Relaxed point defects in WNb12C13 (R-3)

Each is one defect in a periodic cell, named by the atoms that it adds and removes. Nearby atoms may have rearranged, and its site needn't be the most stable one. Unless it was free, the lattice is the bulk crystal's, which may come from another functional.

One interstitial H atom (C26HNb24W2), relaxed in r2SCAN with the lattice free:
53
Lattice="-0.0051 6.6019 5.1722 -5.705 -3.2922 5.1667 0.0135 0.0009 15.5155" pbc="T T T"
Nb -0.453 1.769 2.584
C -3.083 -0.78 3.858
Nb -1.81 0.465 5.029
Nb -0.875 3.582 5.122
C -4.409 -2.022 6.431
C -3.505 1.028 6.463
C -0.413 1.788 6.461
H -1.135 1.034 6.868
Nb -3.06 -0.75 7.765
Nb -2.308 2.393 7.847
Nb -1.328 5.336 7.752
C -4.829 -0.245 9.032
C -1.715 0.505 8.992
C -0.87 3.569 9.044
C -3.995 2.813 9.063
Nb -4.355 -1.992 10.297
Nb -0.451 1.752 10.307
W -5.616 3.25 10.337
Nb -3.513 1.018 10.353
Nb -2.643 4.047 10.352
C -3.066 -0.766 11.625
C -5.278 1.547 11.614
C -2.186 2.29 11.636
C -1.287 5.365 11.651
Nb -4.806 -0.186 12.897
Nb -1.754 0.502 12.907
Nb -3.956 2.796 12.921
Nb -0.892 3.555 12.907
C -4.396 -2.024 14.191
C -3.5 1.025 14.23
C -0.442 1.741 14.249
C -5.698 3.313 14.203
C -2.627 4.055 14.2
Nb -3.078 -0.775 15.499
Nb -5.282 1.527 15.503
Nb -2.213 2.3 15.516
Nb -1.335 5.337 15.518
C -4.825 -0.247 16.791
C -1.725 0.496 16.76
C -3.963 2.805 16.809
C -0.864 3.556 16.799
Nb -4.377 -1.974 18.103
Nb -3.494 1.022 18.106
Nb -2.644 4.048 18.106
W -5.527 3.155 18.225
C -5.263 1.505 19.402
C -2.174 2.297 19.385
C -1.3 5.365 19.399
Nb -4.827 -0.205 20.631
Nb -3.923 2.786 20.68
C -5.696 3.31 21.974
C -2.632 4.072 21.96
Nb -5.274 1.515 23.263
